Relaxed structures: P42/mnm TiO2(110) on Pm-3m BaZrO3(110)

4 cells of TiO2(110) on 3 of BaZrO3(110), with [001] along [1-10]; the film is strained by +0.3% and −3.0% in the plane and +0.1% along its normal. The learned potential PET-MAD placed the film on the substrate, for up to three pairs of terminations. DFT then relaxed up to 6 Å on each side of the interface, with the rest of the substrate held and the rest of the film rigid, and the same atoms of each slab alone.

The interface (21 Ba, 159 O, 48 Ti and 21 Zr atoms), relaxed in r2SCAN+rVV10:
249
Lattice="0 5.9322 0 -12.5841 0 0 0 0 53.76" pbc="T T F"
O -10.484 4.788 6.94
O -6.289 4.788 6.94
O -2.095 4.788 6.94
Ba -12.582 0.053 7.934
Ba -8.388 0.053 7.934
Ba -4.193 0.053 7.934
O -12.581 2.798 7.882
O -8.386 2.798 7.882
O -4.192 2.798 7.882
Zr -10.486 3.191 8.007
Zr -6.291 3.191 8.007
Zr -2.096 3.191 8.007
O -10.486 1.334 9.328
O -6.291 1.334 9.328
O -2.096 1.334 9.328
O -10.488 4.259 9.654
O -6.294 4.259 9.654
O -2.099 4.259 9.654
Zr -10.487 0.036 10.938
Zr -6.292 0.036 10.938
Zr -2.097 0.036 10.938
O -8.389 5.914 10.937
O -4.194 5.914 10.937
O 0.001 5.914 10.937
Ba -8.389 2.973 10.984
Ba -4.194 2.973 10.984
Ba 0.001 2.973 10.984
O -10.487 1.483 12.436
O -6.292 1.483 12.436
O -2.097 1.483 12.436
O -10.487 4.449 12.436
O -6.292 4.449 12.436
O -2.097 4.449 12.436
Ba -8.389 0 13.919
Ba -4.195 0 13.919
Ba 0 0 13.919
Zr -10.487 2.966 13.919
O -8.389 2.966 13.919
Zr -6.292 2.966 13.919
O -4.195 2.966 13.919
Zr -2.097 2.966 13.919
O 0 2.966 13.919
O -10.487 1.483 15.402
O -6.292 1.483 15.402
O -2.097 1.483 15.402
O -10.487 4.449 15.402
O -6.292 4.449 15.402
O -2.097 4.449 15.402
Zr -10.487 0 16.885
O -8.389 0 16.885
Zr -6.292 0 16.885
O -4.195 0 16.885
Zr -2.097 0 16.885
O 0 0 16.885
Ba -8.389 2.966 16.885
Ba -4.195 2.966 16.885
Ba 0 2.966 16.885
O -10.487 1.483 18.368
O -6.292 1.483 18.368
O -2.097 1.483 18.368
O -10.487 4.449 18.368
O -6.292 4.449 18.368
O -2.097 4.449 18.368
Ba -8.389 0 19.851
Ba -4.195 0 19.851
Ba 0 0 19.851
Zr -10.487 2.966 19.851
O -8.389 2.966 19.851
Zr -6.292 2.966 19.851
O -4.195 2.966 19.851
Zr -2.097 2.966 19.851
O 0 2.966 19.851
O -10.487 1.483 21.334
O -6.292 1.483 21.334
O -2.097 1.483 21.334
O -10.487 4.449 21.334
O -6.292 4.449 21.334
O -2.097 4.449 21.334
Ba -4.126 2.829 22.688
Ba -0.068 2.829 22.687
Zr -10.517 0.006 22.797
O -8.389 0.038 22.811
Zr -6.262 0.007 22.797
Ba -8.388 2.969 22.754
O -12.563 5.898 22.919
O -4.214 5.9 22.92
Zr -2.097 5.758 23.084
O -2.096 3.772 23.62
O -10.381 4.386 24.23
O -6.394 4.391 24.238
O -2.092 1.464 24.377
O -10.437 1.353 24.515
O -6.341 1.358 24.513
O -2.099 5.167 25.398
O -12.566 2.923 25.645
O -4.208 2.918 25.643
Zr -10.504 3.089 25.633
Zr -6.274 3.089 25.637
Zr -2.096 3.162 25.58
O -8.389 2.999 25.691
Ba -8.391 0.004 25.77
Ba -4.127 0.263 26.025
Ba -0.068 0.26 26.026
O -5.807 4.447 27.206
O -10.947 4.454 27.2
O -2.086 1.575 27.563
O -2.082 4.329 27.859
O -8.37 1.344 28.05
O -8.374 4.419 28.14
Ti -2.082 2.767 28.899
Ti -11.366 4.367 28.932
Ti -5.381 4.365 28.936
O -4.021 5.885 28.892
O -0.143 5.885 28.892
O -4.042 2.895 29.031
O -0.122 2.895 29.029
O -10.314 2.757 29.173
O -6.434 2.756 29.182
Ti -8.374 2.885 29.177
Ti -2.083 5.668 29.234
O -10.326 0.013 29.319
O -6.422 0.013 29.324
Ti -8.372 5.881 29.329
Ti -11.617 1.405 29.545
Ti -5.13 1.405 29.547
O -2.082 1.362 30.38
O -2.082 4.405 30.481
O -8.376 1.44 30.615
O -8.374 4.32 30.611
O -11.521 4.381 31.229
O -5.222 4.381 31.229
O -11.601 1.425 31.304
O -5.142 1.424 31.305
Ti -2.08 1.416 32.432
Ti -11.509 3.061 32.444
Ti -5.235 3.061 32.445
Ti -8.372 1.427 32.508
O -3.301 2.893 32.498
O -0.859 2.893 32.496
Ti -8.372 4.377 32.498
Ti -2.08 4.377 32.536
O -9.618 5.865 32.528
O -7.127 5.865 32.526
O -3.309 5.864 32.502
O -0.852 5.864 32.5
O -9.618 2.89 32.557
O -7.126 2.889 32.555
Ti -11.506 5.915 32.678
Ti -5.239 5.915 32.678
O -11.519 1.42 33.816
O -5.227 1.42 33.816
O -11.519 4.386 33.816
O -5.227 4.386 33.816
O -8.37 1.42 34.507
O -2.078 1.42 34.507
O -8.37 4.386 34.507
O -2.078 4.386 34.507
Ti -11.517 1.42 35.785
Ti -5.225 1.42 35.785
O -10.286 2.907 35.783
Ti -8.37 2.903 35.785
O -6.457 2.899 35.785
O -3.994 2.907 35.783
Ti -2.078 2.903 35.785
O -0.165 2.899 35.785
Ti -11.517 4.386 35.785
Ti -5.225 4.386 35.785
O -10.286 5.873 35.783
Ti -8.37 5.869 35.785
O -6.457 5.866 35.785
O -3.994 5.873 35.783
Ti -2.078 5.869 35.785
O -0.165 5.866 35.785
O -8.373 1.42 37.062
O -2.081 1.42 37.062
O -8.373 4.386 37.062
O -2.081 4.386 37.062
O -11.516 1.42 37.754
O -5.224 1.42 37.754
O -11.516 4.386 37.754
O -5.224 4.386 37.754
Ti -8.371 1.42 39.032
Ti -2.079 1.42 39.032
Ti -11.517 2.903 39.032
O -9.603 2.899 39.032
O -7.14 2.907 39.03
Ti -5.224 2.903 39.032
O -3.311 2.899 39.032
O -0.848 2.907 39.03
Ti -8.371 4.386 39.032
Ti -2.079 4.386 39.032
Ti -11.517 5.869 39.032
O -9.603 5.866 39.032
O -7.14 5.873 39.03
Ti -5.224 5.869 39.032
O -3.311 5.866 39.032
O -0.848 5.873 39.03
O -11.519 1.42 40.309
O -5.227 1.42 40.309
O -11.519 4.386 40.309
O -5.227 4.386 40.309
O -8.37 1.42 41.001
O -2.078 1.42 41.001
O -8.37 4.386 41.001
O -2.078 4.386 41.001
Ti -8.36 2.905 42.166
Ti -2.067 2.905 42.166
Ti -8.36 5.871 42.166
Ti -2.067 5.871 42.166
O -10.258 2.9 42.312
O -6.481 2.901 42.316
O -3.966 2.9 42.312
O -0.19 2.901 42.316
O -10.258 5.866 42.312
O -6.481 5.867 42.316
O -3.966 5.866 42.312
O -0.19 5.867 42.316
Ti -11.507 1.418 42.438
Ti -5.215 1.418 42.438
Ti -11.507 4.384 42.438
Ti -5.215 4.384 42.438
O -8.372 1.421 43.539
O -2.08 1.421 43.539
O -8.372 4.387 43.539
O -2.08 4.387 43.539
O -11.517 1.416 44.279
O -5.225 1.416 44.279
O -11.517 4.382 44.279
O -5.225 4.382 44.279
Ti -8.37 1.422 45.319
Ti -2.078 1.422 45.319
Ti -8.37 4.388 45.319
Ti -2.078 4.388 45.319
O -9.558 2.903 45.666
O -7.183 2.905 45.669
O -3.266 2.903 45.666
O -0.891 2.905 45.669
O -9.558 5.869 45.666
O -7.183 5.871 45.669
O -3.266 5.869 45.666
O -0.891 5.871 45.669
Ti -11.516 2.917 45.784
Ti -5.224 2.917 45.784
Ti -11.516 5.883 45.784
Ti -5.224 5.883 45.784
O -11.516 1.426 46.842
O -5.224 1.426 46.842
O -11.516 4.392 46.842
O -5.224 4.392 46.842

The strained slab of P42/mnm TiO2(110) alone (96 O and 48 Ti atoms), relaxed in r2SCAN+rVV10:
144
Lattice="0 5.9322 0 -12.5841 0 0 0 0 32" pbc="T T F"
O -8.369 1.432 6.573
O -2.077 1.43 6.573
O -8.368 4.398 6.573
O -2.077 4.396 6.573
Ti -8.369 2.914 7.63
Ti -2.077 2.909 7.63
Ti -8.369 5.88 7.63
Ti -2.077 5.875 7.629
O -10.33 2.916 7.729
O -6.407 2.915 7.728
O -4.038 2.915 7.729
O -0.115 2.915 7.727
O -10.33 5.881 7.729
O -6.407 5.881 7.727
O -4.038 5.881 7.729
O -0.115 5.882 7.728
Ti -11.513 1.433 8.072
Ti -5.223 1.433 8.072
Ti -11.517 4.399 8.072
Ti -5.222 4.399 8.072
O -8.368 1.433 9.139
O -2.076 1.435 9.139
O -8.368 4.4 9.139
O -2.076 4.401 9.139
O -11.516 1.434 9.86
O -5.224 1.434 9.86
O -11.516 4.4 9.86
O -5.224 4.4 9.86
Ti -8.367 1.435 10.982
Ti -2.076 1.435 10.981
Ti -8.368 4.401 10.981
Ti -2.075 4.401 10.982
O -9.626 2.917 11.107
O -7.113 2.917 11.107
O -3.334 2.918 11.107
O -0.821 2.918 11.107
O -9.626 5.883 11.107
O -7.113 5.884 11.107
O -3.334 5.884 11.107
O -0.821 5.884 11.107
Ti -11.514 2.919 11.233
Ti -5.222 2.92 11.233
Ti -11.514 5.885 11.233
Ti -5.222 5.886 11.233
O -11.516 1.435 12.407
O -5.224 1.435 12.407
O -11.516 4.401 12.407
O -5.224 4.401 12.407
O -8.367 1.435 13.099
O -2.075 1.435 13.099
O -8.367 4.401 13.099
O -2.075 4.401 13.099
Ti -11.514 1.435 14.376
Ti -5.222 1.435 14.376
O -10.283 2.922 14.374
Ti -8.368 2.918 14.377
O -6.454 2.914 14.377
O -3.991 2.922 14.374
Ti -2.075 2.918 14.377
O -0.162 2.914 14.377
Ti -11.514 4.401 14.376
Ti -5.222 4.401 14.376
O -10.283 5.888 14.374
Ti -8.368 5.884 14.377
O -6.454 5.88 14.377
O -3.991 5.888 14.374
Ti -2.075 5.884 14.377
O -0.162 5.88 14.377
O -8.37 1.435 15.654
O -2.078 1.435 15.654
O -8.37 4.401 15.654
O -2.078 4.401 15.654
O -11.513 1.435 16.346
O -5.221 1.435 16.346
O -11.513 4.401 16.346
O -5.221 4.401 16.346
Ti -8.368 1.435 17.623
Ti -2.076 1.435 17.623
Ti -11.514 2.918 17.624
O -9.6 2.914 17.624
O -7.137 2.922 17.621
Ti -5.222 2.918 17.624
O -3.308 2.914 17.624
O -0.845 2.922 17.621
Ti -8.368 4.401 17.623
Ti -2.076 4.401 17.623
Ti -11.514 5.884 17.624
O -9.6 5.88 17.624
O -7.137 5.888 17.621
Ti -5.222 5.884 17.624
O -3.308 5.88 17.624
O -0.845 5.888 17.621
O -11.516 1.435 18.901
O -5.224 1.435 18.901
O -11.516 4.401 18.901
O -5.224 4.401 18.901
O -8.367 1.435 19.593
O -2.075 1.435 19.593
O -8.367 4.401 19.593
O -2.075 4.401 19.593
Ti -8.357 2.92 20.758
Ti -2.064 2.92 20.758
Ti -8.357 5.886 20.758
Ti -2.064 5.886 20.758
O -10.255 2.915 20.904
O -6.479 2.916 20.907
O -3.963 2.915 20.904
O -0.187 2.916 20.907
O -10.255 5.881 20.904
O -6.479 5.882 20.907
O -3.963 5.881 20.904
O -0.187 5.882 20.907
Ti -11.504 1.433 21.029
Ti -5.212 1.433 21.029
Ti -11.504 4.399 21.029
Ti -5.212 4.399 21.029
O -8.369 1.435 22.13
O -2.077 1.435 22.13
O -8.369 4.402 22.13
O -2.077 4.402 22.13
O -11.514 1.431 22.87
O -5.222 1.431 22.87
O -11.514 4.397 22.87
O -5.222 4.397 22.87
Ti -8.367 1.437 23.911
Ti -2.075 1.437 23.911
Ti -8.367 4.403 23.911
Ti -2.075 4.403 23.911
O -9.555 2.918 24.258
O -7.18 2.92 24.261
O -3.263 2.918 24.258
O -0.888 2.92 24.261
O -9.555 5.884 24.258
O -7.18 5.886 24.261
O -3.263 5.884 24.258
O -0.888 5.886 24.261
Ti -11.513 2.932 24.376
Ti -5.221 2.932 24.376
Ti -11.513 5.898 24.376
Ti -5.221 5.898 24.376
O -11.513 1.441 25.433
O -5.221 1.441 25.433
O -11.513 4.407 25.433
O -5.221 4.407 25.433
